Relaxed structures from a DFT study of a Si dangling bond (backed by one Ge, one O and one Si) near the interface of HfO2/SiO2 on Si0.75Ge0.25(001) strained to Si

They can include metastable forms and reference structures, such as a clean host or a free molecule. Learned potentials proposed many of the starting structures, and made any amorphous part.

A periodic cell (Ge22H3Hf33O130Si100, charge +1), relaxed in r2SCAN:
288
Lattice="10.8885 0 0 0 10.8885 0 1.0626 -0.3853 38.1647" pbc="T T T"
O 2.829 2.779 0.099
O 8.296 8.15 0.146
Si 4.038 3.872 0.222
Si 9.467 9.279 0.199
Si 1.58 1.761 0.327
Si 1.988 7.066 0.289
Si 4.057 9.402 0.282
Si 7.194 6.989 0.401
Si 7.494 1.813 0.483
Si 9.132 3.585 0.487
Ge 2.812 0.069 1.545
Si 0.232 8.145 1.499
Si 8.504 0.062 1.634
Si 5.666 2.782 1.608
Si 3.059 5.517 1.639
Ge 5.574 8.189 1.63
Ge 8.289 5.399 1.739
Ge 0.052 2.764 1.768
Si 4.28 1.386 2.939
Ge 1.543 4.225 2.997
Si 9.796 6.8 2.964
Si 1.504 9.531 2.97
Ge 7.005 9.626 2.967
Si 6.899 4.1 3.136
Si 4.32 6.818 3.111
Si 9.75 1.304 3.177
Ge 8.386 8.171 4.346
Si 5.598 0.051 4.375
Ge 2.916 2.748 4.356
Si 8.327 2.722 4.429
Si 0.187 5.519 4.441
Si 2.895 8.211 4.371
Si 0.241 -0.037 4.47
Si 5.633 5.482 4.515
Si 1.57 1.378 5.801
Si 6.958 1.377 5.759
Si 4.241 4.115 5.787
Si 9.715 4.104 5.779
Si 7.025 6.84 5.822
Si 1.553 6.868 5.763
Si 9.723 9.529 5.776
Si 4.268 9.559 5.77
Ge 8.338 0.01 7.141
Ge 5.592 2.727 7.15
Si 2.947 0.056 7.166
Si 11.076 2.74 7.157
Ge 2.89 5.49 7.167
Si 8.389 5.48 7.171
Si 5.639 8.203 7.164
Ge 11.051 8.162 7.178
Si 9.716 1.38 8.53
Si 1.517 4.114 8.546
Ge 6.978 4.131 8.547
Si 4.269 1.382 8.59
Si 4.303 6.829 8.55
Si 9.704 6.804 8.597
Si 6.987 9.542 8.563
Ge 1.55 9.589 8.552
Si 5.666 0.035 9.931
Si 11.013 0.024 9.928
Si 2.917 2.807 9.901
Si 8.342 8.183 9.941
Ge 8.334 2.703 9.956
Si 5.615 5.476 9.96
Si 11.072 5.454 9.953
Ge 2.944 8.187 9.955
Si 1.536 1.418 11.16
Si 9.682 4.117 11.296
Si 1.54 6.814 11.323
Si 6.971 6.843 11.306
Si 9.67 9.542 11.348
Si 4.355 9.567 11.29
Si 6.972 1.345 11.399
Si 4.271 4.123 11.359
Ge 2.936 0.103 12.513
Ge 11.007 2.661 12.589
Ge 8.294 5.44 12.721
Si 2.965 5.574 12.713
Si 11.094 8.199 12.678
Si 8.302 -0.042 12.79
Si 5.611 2.731 12.751
Ge 5.664 8.204 12.76
Ge 1.609 4.081 13.94
Si 1.626 9.608 13.894
Si 4.261 1.321 14.077
Si 9.724 1.278 14.078
Si 9.682 6.94 14.089
Si 6.9 4.087 14.181
Si 4.221 6.934 14.202
Ge 7 9.537 14.373
Si 10.692 5.086 14.971
Si 0.513 0.167 15.326
Si 2.64 2.463 15.28
Si 8.57 2.862 15.309
Si 3.235 8.779 15.374
Si 5.026 10.431 15.428
Si 5.794 5.767 15.478
O 9.694 4.049 15.702
Si 8.194 7.859 15.676
O 1.52 1.384 15.761
O 7.046 6.732 15.903
O 3.102 3.264 16.602
O 8.115 2.121 16.68
O 11.166 10.237 16.725
H 5.265 -0.015 16.831
O 2.45 8.644 16.834
O 5.057 5.45 16.89
O 8.882 8.086 17.14
Si 1.265 9.368 17.706
O 6.456 3.583 17.974
O 10.11 5.911 18.023
Si 2.594 3.371 18.143
Si 7.822 2.729 18.164
O 1.066 3.974 18.172
Si 5.296 4.67 18.285
Si 9.797 7.478 18.356
O 11.212 8.254 18.394
O 9.209 3.499 18.563
O 2.678 1.903 18.773
O 3.814 4.228 18.807
Si 10.502 4.496 18.759
O 1.966 10.275 18.838
O 7.396 1.568 19.171
O 5.955 5.573 19.447
Si 2.062 0.753 19.715
O 9.015 7.654 19.781
O 0.558 1.269 20.057
O 6.648 10.087 20.135
O 10.693 4.755 20.325
Si 7.511 0.559 20.425
O 9.112 0.274 20.553
Si 6.393 5.19 20.969
O 2.924 0.553 21.053
Si 10.365 1.032 21.213
O 7.839 4.529 21.214
Si 9.209 7.975 21.374
Hf 5.996 8.811 21.483
O 5.289 4.155 21.587
O 6.391 6.664 21.661
O 10.388 8.942 21.684
O 7.081 1.202 21.829
O 3.255 5.748 21.812
O 10.019 2.425 22.041
Hf 9.724 4.467 21.978
O 4.145 8.224 22.008
O 9.333 6.577 22.243
O 7.872 8.573 22.189
O 2.864 3.129 22.321
Si 3.893 4.359 22.349
O 1.549 7.686 22.296
O 10.988 0.266 22.497
Si 3.016 7.179 22.515
O 5.38 10.28 22.743
Hf 3.156 1.026 22.97
O 11.297 4.806 23.284
Hf 0.685 9.222 23.266
O 2.571 9.943 23.445
Hf 7.583 6.639 23.491
Hf 6.576 0.843 23.719
O 4.908 1.962 23.756
O 1.577 1.803 23.873
O 3.838 4.601 24.003
O 6.471 5.012 23.968
Hf 10.425 1.529 24.125
O 8.862 4.854 24.089
O 8.404 1.976 24.167
O 3.349 7.208 24.19
O 5.88 7.621 24.181
Hf 1.844 3.82 24.325
Hf 4.429 9.19 24.291
O 11.458 7.82 24.801
Hf 10.426 6.024 24.885
O 8.73 7.448 24.941
O 10.634 10.592 24.892
Hf 5.038 5.923 25.136
O 6.21 10.14 25.061
O 3.707 0.334 25.203
Hf 7.5 3.605 25.166
O 10.998 3.071 25.409
O 1.379 5.474 25.61
O 6.582 1.666 25.716
Hf 4.543 2.198 25.893
O 2.713 3.001 26.046
O 5.585 4.01 26.074
Hf 2.149 7.31 26.162
O 3.71 8.765 26.185
O 6.697 6.266 26.471
O 3.754 6.019 26.657
O 8.595 9.762 26.679
O 9.79 5.987 26.758
Hf 6.809 -0.258 26.929
Hf 8.295 7.579 26.941
Hf 10.513 10.412 26.947
O 1.449 0.768 27.003
O 1.273 9.11 27.02
O 7.993 3.751 27.057
Hf 3.01 10.465 27.061
O 9.918 1.447 27.182
Hf 0.932 2.707 27.312
O 4.686 0.87 27.507
O 6.493 8.798 27.717
Hf 6.505 4.907 28.043
O 1.933 6.89 28.219
O 9.968 7.936 28.174
O 7.263 1.122 28.354
O 10.385 3.905 28.355
Hf 8.871 2.487 28.533
O 2.24 3.776 28.47
O 4.903 3.645 28.588
Hf 3.369 5.461 28.642
O 8.019 6.164 28.697
Hf 9.951 5.846 28.905
O 5.217 6.371 28.999
O 2.762 9.71 29.018
O 10.613 10.325 29.029
Hf 0.827 8.503 29.132
Hf 5.593 1.87 29.362
O 0.916 1.858 29.5
Hf 5.759 8.311 29.547
O 7.292 3.463 29.556
O 5.402 10.467 29.811
O 3.724 1.496 30.052
O 11.061 6.93 30.27
O 9.271 1.873 30.428
Hf 2.349 2.958 30.354
O 2.899 5.102 30.53
O 7.374 8.189 30.526
Hf 10.892 0.481 30.74
Hf 3.598 10.349 30.672
O 9.529 4.659 30.889
O 4.392 8.456 31.043
O 0.915 9.354 31.041
O 5.844 2.498 31.393
Hf 7.921 3.237 31.548
O 1.939 0.851 31.756
O 1.047 3.682 31.805
Si 10.568 4.497 32.107
Si 7.701 8.396 32.095
O 3.493 3.373 32.224
O 7.065 4.921 32.228
Hf 11.154 7.861 32.294
O 9.873 0.084 32.431
O 2.383 7.205 32.415
O 9.162 7.836 32.364
O 7.452 9.945 32.463
Hf 2.505 5.177 32.609
Si 4.824 2.594 32.668
O 7.798 1.7 32.785
O 11.224 5.807 32.776
O 6.489 7.583 32.912
O 3.205 9.831 32.854
O 4.254 1.113 33.046
Si 8.398 0.238 33.073
Si 2.741 0.469 33.143
O 4.712 5.934 33.093
Hf 4.044 7.944 33.114
O 9.745 3.58 33.208
Si 6.362 5.93 33.24
O 5.429 3.316 34.003
O 11.189 8.711 34.09
O 1.915 0.775 34.462
O 2.424 5.179 34.575
O 8.251 0.054 34.699
O 7.17 5.83 34.658
Si 9.964 3.427 34.867
O 3.404 7.594 34.974
O 11.491 2.879 35.213
O 8.775 2.499 35.414
O 9.624 4.905 35.417
O 9.246 7.461 35.403
O 3.474 2.537 35.49
Si 5.101 2.791 35.526
Si 10.747 8.127 35.517
Si 1.941 1.958 35.579
Si 8.475 6.051 35.609
Si 2.426 6.432 35.592
Si 7.792 1.231 35.703
O 6.179 1.559 35.666
O 11.809 6.965 35.889
O 5.432 3.783 36.785
O 10.802 9.202 36.772
O 1.841 1.271 37.048
O 2.837 5.858 37.067
O 7.863 5.975 37.116
O 8.111 0.767 37.213
H 5.775 9.594 37.245
H 10.703 3.645 37.342
O 4.002 7.922 37.978

A periodic cell (Ge22H3Hf33O130Si100, charge +1), relaxed in HSE06:
288
Lattice="10.8885 0 0 0 10.8885 0 1.0626 -0.3853 38.1647" pbc="T T T"
O 2.835 2.764 0.128
Si 4.042 3.856 0.239
O 8.305 8.14 0.176
Si 9.474 9.267 0.215
Si 1.589 1.745 0.343
Si 1.994 7.063 0.297
Si 4.06 9.396 0.296
Si 7.2 6.983 0.415
Si 7.493 1.801 0.503
Si 9.127 3.566 0.511
Si 0.239 8.134 1.512
Si 8.509 0.05 1.645
Ge 2.818 0.058 1.564
Si 5.669 2.771 1.627
Si 3.063 5.509 1.643
Ge 5.576 8.18 1.643
Ge 0.054 2.75 1.78
Ge 8.292 5.388 1.754
Si 4.287 1.375 2.954
Ge 1.546 4.218 3.001
Si 9.803 6.789 2.972
Si 1.507 9.519 2.983
Ge 7.009 9.617 2.977
Si 6.901 4.089 3.15
Si 4.323 6.804 3.121
Si 9.753 1.289 3.188
Si 5.602 0.041 4.384
Ge 2.918 2.739 4.361
Si 8.332 2.711 4.434
Si 0.191 5.508 4.447
Si 2.901 8.2 4.377
Ge 8.392 8.159 4.351
Si 5.636 5.472 4.524
Si 0.246 10.84 4.479
Si 1.574 1.369 5.806
Si 6.962 1.367 5.762
Si 4.243 4.106 5.791
Si 9.719 4.094 5.782
Si 7.03 6.831 5.827
Si 1.557 6.858 5.764
Si 4.272 9.549 5.774
Si 9.727 9.518 5.78
Ge 8.343 0.001 7.141
Si 2.953 0.047 7.166
Ge 5.596 2.718 7.151
Si 11.08 2.731 7.158
Ge 2.893 5.482 7.167
Si 8.395 5.47 7.17
Si 5.644 8.194 7.166
Ge 11.056 8.152 7.179
Si 9.722 1.371 8.528
Si 1.52 4.105 8.545
Ge 6.984 4.122 8.546
Si 4.309 6.82 8.548
Si 4.273 1.372 8.591
Si 9.709 6.793 8.597
Si 6.992 9.533 8.563
Ge 1.555 9.582 8.55
Si 5.672 0.026 9.928
Si 11.017 0.016 9.923
Si 2.922 2.8 9.896
Si 11.078 5.444 9.949
Si 8.348 8.175 9.934
Ge 8.338 2.693 9.953
Si 5.619 5.469 9.953
Ge 2.952 8.18 9.952
Si 1.54 1.411 11.149
Si 4.277 4.116 11.35
Si 9.688 4.11 11.288
Si 1.544 6.807 11.316
Si 6.973 6.836 11.292
Si 9.675 9.535 11.339
Si 4.362 9.56 11.286
Si 6.975 1.336 11.395
Ge 2.941 0.099 12.503
Ge 11.013 2.653 12.579
Si 5.614 2.724 12.742
Ge 8.296 5.437 12.704
Si 2.977 5.572 12.7
Si 11.099 8.193 12.665
Si 8.309 -0.051 12.779
Ge 5.672 8.195 12.752
Ge 1.628 4.069 13.916
Si 1.633 9.598 13.881
Si 4.268 1.314 14.068
Si 9.729 1.268 14.066
Si 9.681 6.938 14.07
Si 6.905 4.083 14.162
Si 4.23 6.927 14.196
Ge 7.009 9.526 14.36
Si 10.685 5.066 14.913
Si 0.52 0.159 15.309
Si 2.645 2.455 15.27
Si 8.572 2.856 15.289
Si 3.244 8.774 15.356
Si 5.035 10.42 15.408
Si 5.808 5.759 15.469
O 1.521 1.38 15.732
O 9.698 4.043 15.664
Si 8.202 7.85 15.671
O 7.056 6.725 15.889
O 3.089 3.257 16.593
O 8.115 2.13 16.663
O 11.184 10.235 16.709
H 5.275 -0.031 16.812
O 2.468 8.649 16.819
O 5.081 5.429 16.881
O 8.894 8.076 17.131
Si 1.282 9.37 17.69
O 6.456 3.56 17.988
O 10.125 5.915 18.026
Si 2.591 3.371 18.134
Si 7.832 2.723 18.152
O 1.07 3.981 18.172
Si 5.303 4.655 18.28
Si 9.813 7.481 18.348
O 11.228 8.254 18.371
O 9.211 3.506 18.539
O 2.664 1.906 18.767
O 3.816 4.222 18.788
Si 10.505 4.496 18.754
O 1.977 10.274 18.825
O 7.432 1.55 19.153
O 5.956 5.557 19.445
Si 2.061 0.75 19.706
O 9.042 7.667 19.775
O 11.442 1.246 20.052
O 6.65 10.087 20.125
O 10.681 4.737 20.32
Si 7.516 0.554 20.418
O 9.112 0.263 20.57
O 2.924 0.563 21.042
Si 6.386 5.185 20.97
Si 10.369 1.022 21.215
O 7.828 4.527 21.228
Si 9.213 7.967 21.372
Hf 5.996 8.804 21.466
O 5.279 4.16 21.591
O 6.382 6.659 21.656
O 10.381 8.931 21.719
O 7.072 1.201 21.814
O 3.25 5.755 21.824
O 10.025 2.415 22.04
Hf 9.718 4.461 21.979
O 4.152 8.223 22.01
O 9.327 6.566 22.231
O 7.868 8.554 22.171
O 2.863 3.14 22.332
O 1.56 7.698 22.302
Si 3.889 4.368 22.358
O 10.996 0.263 22.499
Si 3.022 7.188 22.522
O 5.408 10.259 22.744
Hf 3.144 1.031 22.96
O 11.281 4.797 23.291
Hf 0.695 9.225 23.276
O 2.586 9.95 23.441
Hf 7.579 6.635 23.485
Hf 6.579 0.843 23.706
O 4.898 1.941 23.746
O 1.574 1.812 23.865
O 3.839 4.605 24.008
O 6.472 5.013 23.98
Hf 10.43 1.536 24.12
O 8.857 4.856 24.088
O 8.403 1.98 24.163
O 3.355 7.216 24.194
O 5.882 7.613 24.192
Hf 1.843 3.824 24.333
Hf 4.439 9.192 24.294
O 11.459 7.822 24.807
Hf 10.423 6.025 24.884
O 8.728 7.434 24.938
O 10.641 10.606 24.896
Hf 5.042 5.919 25.148
O 6.213 10.151 25.064
O 3.706 0.331 25.215
Hf 7.497 3.607 25.174
O 11.005 3.064 25.414
O 1.376 5.48 25.602
O 6.577 1.674 25.697
Hf 4.54 2.188 25.88
O 2.712 2.999 26.044
O 5.583 4.007 26.082
Hf 2.152 7.311 26.167
O 3.706 8.77 26.185
O 6.697 6.263 26.483
O 3.751 6.024 26.662
O 8.606 9.76 26.681
O 9.789 5.99 26.759
Hf 6.821 -0.256 26.928
Hf 8.301 7.574 26.943
O 1.456 0.767 27.016
O 1.278 9.112 27.028
Hf 10.524 10.421 26.951
O 7.985 3.749 27.067
Hf 3.014 10.464 27.072
O 9.928 1.451 27.199
Hf 0.935 2.704 27.32
O 4.691 0.882 27.505
O 6.508 8.808 27.726
Hf 6.51 4.911 28.055
O 1.935 6.889 28.22
O 9.974 7.924 28.178
O 7.261 1.13 28.348
O 10.386 3.906 28.359
Hf 8.872 2.491 28.54
O 2.244 3.772 28.476
O 4.911 3.662 28.614
Hf 3.374 5.46 28.648
O 8.026 6.167 28.7
Hf 9.958 5.85 28.905
O 5.215 6.383 29.003
O 2.769 9.708 29.029
O 10.621 10.319 29.028
Hf 0.831 8.502 29.135
Hf 5.596 1.873 29.366
O 0.92 1.86 29.518
O 7.297 3.459 29.568
Hf 5.769 8.32 29.555
O 5.402 10.47 29.804
O 3.731 1.498 30.059
O 11.064 6.929 30.272
O 9.266 1.862 30.428
Hf 2.355 2.96 30.362
O 2.893 5.096 30.532
O 7.379 8.203 30.54
Hf 10.892 0.476 30.742
Hf 3.607 10.355 30.68
O 9.543 4.638 30.916
O 0.905 9.349 31.043
O 4.411 8.471 31.057
O 5.856 2.485 31.406
Hf 7.929 3.231 31.559
O 1.946 0.838 31.762
O 1.066 3.678 31.823
Si 10.586 4.485 32.129
Si 7.716 8.399 32.104
O 3.513 3.38 32.22
O 7.076 4.911 32.251
Hf 11.162 7.855 32.301
O 9.882 0.086 32.437
O 2.401 7.205 32.422
O 9.175 7.839 32.364
O 7.468 9.943 32.484
Hf 2.52 5.179 32.614
Si 4.83 2.59 32.674
O 7.82 1.699 32.798
O 11.244 5.802 32.774
O 6.51 7.581 32.92
O 3.217 9.832 32.86
O 4.251 1.114 33.046
Si 8.414 0.238 33.087
Si 2.745 0.465 33.15
O 4.734 5.944 33.105
Hf 4.059 7.945 33.123
O 9.779 3.575 33.24
Si 6.382 5.932 33.254
O 5.425 3.301 34.016
O 11.19 8.698 34.101
O 1.922 0.774 34.468
O 2.441 5.19 34.578
O 8.268 0.054 34.711
O 7.188 5.834 34.671
Si 9.986 3.419 34.896
O 3.424 7.598 34.982
O 11.51 2.871 35.249
O 8.802 2.484 35.435
O 9.629 4.89 35.446
O 9.267 7.445 35.423
O 3.487 2.514 35.51
Si 5.11 2.773 35.539
Si 10.762 8.118 35.531
Si 1.955 1.941 35.599
Si 8.488 6.043 35.628
Si 2.447 6.438 35.598
Si 7.809 1.226 35.717
O 6.199 1.553 35.67
O 11.833 6.969 35.898
O 5.438 3.757 36.804
O 10.81 9.186 36.79
O 1.862 1.245 37.061
O 2.852 5.864 37.072
O 7.869 5.976 37.13
O 8.112 0.768 37.23
H 5.778 9.589 37.26
H 10.689 3.622 37.362
O 4 7.924 37.997

A periodic cell (Ge22H3Hf33O130Si100, net moment 1 μB), relaxed in HSE06:
288
Lattice="10.8885 0 0 0 10.8885 0 1.0626 -0.3853 38.1647" pbc="T T T"
O 2.837 2.759 0.108
Si 4.041 3.853 0.24
O 8.307 8.135 0.155
Si 9.473 9.265 0.216
Si 1.591 1.741 0.343
Si 1.994 7.062 0.301
Si 4.061 9.391 0.296
Si 7.199 6.982 0.415
Si 7.491 1.797 0.507
Si 9.125 3.562 0.51
Si 0.239 8.134 1.513
Si 8.507 0.045 1.646
Ge 2.819 0.054 1.563
Si 5.667 2.769 1.627
Si 3.061 5.505 1.644
Ge 5.578 8.178 1.643
Ge 0.056 2.748 1.776
Ge 8.292 5.386 1.75
Si 4.286 1.372 2.955
Ge 1.547 4.212 3.003
Si 9.802 6.787 2.972
Si 1.508 9.518 2.984
Ge 7.01 9.613 2.98
Si 6.903 4.088 3.149
Si 4.324 6.8 3.12
Si 9.755 1.286 3.186
Si 5.603 0.039 4.384
Ge 2.92 2.736 4.364
Si 8.335 2.71 4.433
Si 0.19 5.504 4.443
Si 2.902 8.196 4.377
Ge 8.393 8.156 4.354
Si 5.638 5.47 4.525
Si 0.247 10.839 4.48
Si 1.576 1.366 5.809
Si 6.964 1.367 5.759
Si 4.245 4.104 5.792
Si 9.721 4.093 5.784
Si 7.03 6.828 5.83
Si 1.554 6.853 5.76
Si 4.274 9.546 5.774
Si 9.729 9.517 5.781
Ge 8.344 0.002 7.141
Si 2.954 0.042 7.168
Ge 5.6 2.717 7.15
Si 11.084 2.73 7.162
Ge 2.891 5.48 7.165
Si 8.398 5.47 7.174
Ge 11.057 8.146 7.177
Si 5.645 8.193 7.168
Si 9.725 1.37 8.529
Si 1.526 4.104 8.55
Ge 6.986 4.12 8.548
Si 4.304 6.818 8.545
Ge 1.557 9.571 8.547
Si 4.277 1.37 8.59
Si 9.711 6.794 8.602
Si 6.996 9.533 8.563
Si 5.678 0.027 9.93
Si 11.021 0.004 9.916
Si 2.929 2.793 9.899
Si 5.613 5.468 9.945
Si 8.346 8.178 9.94
Ge 8.35 2.7 9.955
Si 11.082 5.445 9.953
Ge 2.949 8.173 9.956
Si 1.533 1.403 11.137
Si 9.692 4.116 11.294
Si 1.547 6.805 11.329
Si 6.968 6.828 11.283
Si 9.681 9.536 11.348
Si 4.362 9.56 11.283
Si 6.986 1.34 11.393
Si 4.283 4.114 11.354
Ge 2.942 0.104 12.496
Ge 11.044 2.667 12.566
Si 5.635 2.728 12.746
Si 2.963 5.541 12.709
Ge 8.316 5.475 12.694
Ge 5.672 8.192 12.744
Si 11.081 8.175 12.681
Si 8.321 -0.035 12.786
Ge 1.555 4.094 13.92
Si 1.633 9.592 13.867
Si 4.272 1.324 14.06
Si 9.748 1.302 14.057
Si 6.951 4.097 14.143
Si 9.73 6.85 14.083
Si 4.229 6.914 14.183
Ge 7.023 9.52 14.345
Si 2.637 2.493 15.227
Si 0.535 0.174 15.288
Si 8.654 2.934 15.294
Si 10.871 5.206 15.265
Si 3.25 8.771 15.339
Si 5.831 5.758 15.443
Si 5.042 10.416 15.384
Si 8.241 7.832 15.625
O 1.551 1.378 15.72
O 9.749 4.079 15.741
O 7.057 6.745 15.876
O 8.133 2.175 16.644
O 3.083 3.266 16.58
O 11.19 10.249 16.697
H 5.277 -0.039 16.791
O 2.476 8.658 16.812
O 5.118 5.404 16.865
O 8.894 8.067 17.119
Si 1.279 9.371 17.666
O 6.464 3.542 18.049
Si 7.851 2.714 18.141
Si 2.594 3.375 18.114
O 10.084 5.914 18.113
O 1.072 3.976 18.204
Si 5.31 4.648 18.269
Si 9.803 7.495 18.341
O 11.223 8.262 18.366
O 9.22 3.483 18.596
O 2.67 1.91 18.762
O 3.821 4.221 18.78
Si 10.507 4.486 18.775
O 1.966 10.27 18.822
O 7.469 1.508 19.121
O 5.943 5.566 19.445
Si 2.057 0.752 19.682
O 9.034 7.713 19.78
O 11.439 1.251 20.047
O 6.656 10.077 20.127
Si 7.523 0.548 20.404
O 10.701 4.713 20.35
O 9.114 0.248 20.606
O 2.914 0.568 21.031
Si 6.375 5.182 20.959
Si 10.378 1.02 21.214
O 7.817 4.531 21.242
Si 9.201 7.972 21.375
Hf 5.994 8.793 21.449
O 5.27 4.158 21.592
O 6.367 6.653 21.661
O 7.059 1.208 21.793
O 3.242 5.758 21.829
O 10.358 8.935 21.762
Hf 9.71 4.457 21.974
O 4.151 8.226 22.04
O 10.025 2.406 22.053
O 9.318 6.565 22.229
O 7.851 8.546 22.182
O 2.847 3.145 22.331
O 1.555 7.703 22.308
Si 3.881 4.367 22.353
O 11.028 0.27 22.496
Si 3.014 7.187 22.53
O 5.415 10.25 22.734
Hf 3.129 1.032 22.939
O 11.271 4.798 23.301
Hf 0.694 9.231 23.285
O 2.589 9.954 23.443
Hf 7.571 6.626 23.479
Hf 6.573 0.844 23.683
O 4.885 1.932 23.733
O 1.575 1.817 23.876
O 3.834 4.599 24.007
O 6.464 5.004 23.985
Hf 10.428 1.539 24.11
O 8.848 4.857 24.099
O 8.399 1.978 24.161
O 3.345 7.208 24.202
O 5.877 7.602 24.204
Hf 1.837 3.827 24.332
Hf 4.441 9.187 24.283
O 11.454 7.824 24.816
Hf 10.417 6.027 24.882
O 8.719 7.432 24.937
O 10.635 10.608 24.894
Hf 5.036 5.913 25.149
O 6.212 10.15 25.053
O 3.704 0.329 25.225
Hf 7.493 3.603 25.173
O 10.998 3.061 25.416
O 1.369 5.48 25.608
O 6.568 1.673 25.686
Hf 4.531 2.184 25.866
O 2.707 3.002 26.047
O 5.578 4.003 26.091
Hf 2.149 7.311 26.167
O 3.702 8.769 26.182
O 6.691 6.263 26.489
O 3.746 6.021 26.666
O 8.604 9.759 26.678
O 9.781 5.991 26.76
Hf 6.821 -0.252 26.913
Hf 8.296 7.572 26.938
Hf 10.522 10.421 26.947
O 1.453 0.767 27.017
O 1.275 9.114 27.03
O 7.98 3.747 27.069
Hf 3.014 10.464 27.068
O 9.925 1.45 27.201
Hf 0.932 2.704 27.316
O 4.687 0.89 27.505
O 6.5 8.817 27.721
Hf 6.505 4.911 28.056
O 1.934 6.892 28.223
O 9.97 7.925 28.177
O 7.255 1.132 28.34
O 10.381 3.906 28.358
Hf 8.868 2.491 28.538
O 2.237 3.776 28.477
O 4.904 3.672 28.627
Hf 3.372 5.461 28.649
O 8.021 6.165 28.702
Hf 9.953 5.851 28.902
O 5.211 6.389 29.004
O 2.767 9.708 29.031
O 10.617 10.319 29.027
Hf 0.827 8.502 29.134
Hf 5.59 1.873 29.361
O 0.916 1.86 29.518
Hf 5.764 8.327 29.55
O 7.293 3.457 29.568
O 5.399 10.477 29.808
O 3.726 1.5 30.056
O 11.059 6.929 30.269
O 9.262 1.861 30.425
Hf 2.351 2.962 30.36
O 2.888 5.097 30.533
O 7.374 8.208 30.534
Hf 10.888 0.476 30.74
Hf 3.604 10.358 30.681
O 9.539 4.636 30.914
O 0.899 9.348 31.041
O 4.409 8.475 31.055
O 5.851 2.485 31.404
Hf 7.925 3.23 31.557
O 1.942 0.835 31.759
O 1.061 3.676 31.822
Si 10.581 4.483 32.127
Si 7.712 8.399 32.099
O 3.509 3.379 32.218
O 7.071 4.911 32.245
Hf 11.159 7.854 32.301
O 9.878 0.087 32.435
O 2.396 7.204 32.419
O 9.17 7.837 32.355
O 7.465 9.942 32.482
Hf 2.515 5.177 32.615
Si 4.826 2.589 32.672
O 7.814 1.696 32.792
O 11.24 5.8 32.772
O 6.507 7.58 32.914
O 3.212 9.831 32.859
O 4.247 1.11 33.038
Si 8.411 0.237 33.086
Si 2.74 0.464 33.149
O 4.732 5.944 33.102
Hf 4.055 7.943 33.121
O 9.774 3.574 33.237
Si 6.379 5.931 33.251
O 5.423 3.299 34.013
O 11.183 8.7 34.096
O 1.917 0.773 34.465
O 2.441 5.191 34.576
O 8.264 0.054 34.709
O 7.186 5.833 34.664
Si 9.982 3.417 34.896
O 3.419 7.598 34.977
O 11.507 2.869 35.24
O 8.795 2.483 35.426
O 9.625 4.891 35.438
O 9.262 7.445 35.41
O 3.483 2.514 35.496
Si 5.107 2.773 35.539
Si 10.756 8.12 35.529
Si 1.952 1.939 35.599
Si 8.484 6.044 35.627
Si 2.443 6.438 35.599
Si 7.805 1.224 35.719
O 6.194 1.55 35.662
O 11.827 6.967 35.883
O 5.437 3.757 36.798
O 10.809 9.186 36.785
O 1.862 1.242 37.056
O 2.846 5.866 37.07
O 7.864 5.977 37.124
O 8.111 0.767 37.227
H 5.776 9.582 37.257
H 10.678 3.608 37.354
O 4.004 7.917 37.988
